HfZn3Al2Ga (C2/m)

HfZn3Al2Ga was modelled from HfZn3Ga3 (R-3m; itself a constructed crystal) by replacing 66.7% of the Ga by Al in an ordered pattern.

The DFT code relaxed the cell in r2SCAN, with the DFT code's soft PAW datasets, plane waves to 500 eV, Gaussian smearing of 0.1 eV. A copy was also relaxed with the hybrid HSE06 and the machine-learned potential SevenNet-0.

Computing times, on virtual CPUs of a shared AMD EPYC server
Method | k-points | One run
r2SCAN | 8×8×8 | 1.8 min on 1 CPU
r2SCAN+SOC | 8×8×8 | 2.2 min on 2 CPUs
HSEsol | 7×7×7 | 66 s on 6 CPUs
HSE06 | 7×7×7 | 69 s on 6 CPUs
SevenNet-0 | n/a | under 1 s on 1 CPU
One run is the wall time to compute the 7-atom cell from scratch, at fixed geometry with those k-points, plus any analysis of its bands, orbitals and charges, which differs between methods.

HSE06 tends to make a metal's bands too wide and its moments too large, so a GGA is often nearer to measurement. The density of states is a broadened average over interpolated bands, and can be 20% or more from the value at the Fermi level itself.

The crystal is monoclinic (C2/m). Its primitive cell in JSON:
{"lattice_angstrom": [[2.768, 1.5981, 4.6729], [-2.784, 1.5771, 4.6895], [-0.0262, -3.1995, 4.6895]], "species": ["Zn", "Zn", "Zn", "Al", "Al", "Ga", "Hf"], "fractional": [[0.0, 0.0, 0.5], [0.5, 0.0, 0.0], [0.0, 0.5, 0.0], [0.5, 0.5, 0.0], [0.5, 0.0, 0.5], [0.0, 0.5, 0.5], [0.0, 0.0, 0.0]]}

Property | r2SCAN | HSE06 | SevenNet-0
Formation energy (eV/atom) | −0.170 | −0.185 | −0.147
Volume per atom (Å³) | 17.78 | 18.25 | 18.34
Bulk modulus (GPa) | 88 | 83 | 78
Density of states within 0.4 eV of E_F (states/eV per atom) | 0.29 | 0.24 | n/a
Shear modulus (GPa) | 54 | 54 | 30
Debye temperature from elasticity (K) | 361 | 363 | 272

It has no band gap in r2SCAN, and the states at the Fermi level are mainly Hf d and Al p. It has none in HSEsol or HSE06 either.

At 0 K, PBEsol in a DFT program finds no imaginary vibration at the zone centre. Its r2SCAN energy of mixing from HfZn3Ga3 and HfZn3Al3 in the R-3m structure is −4 meV/atom.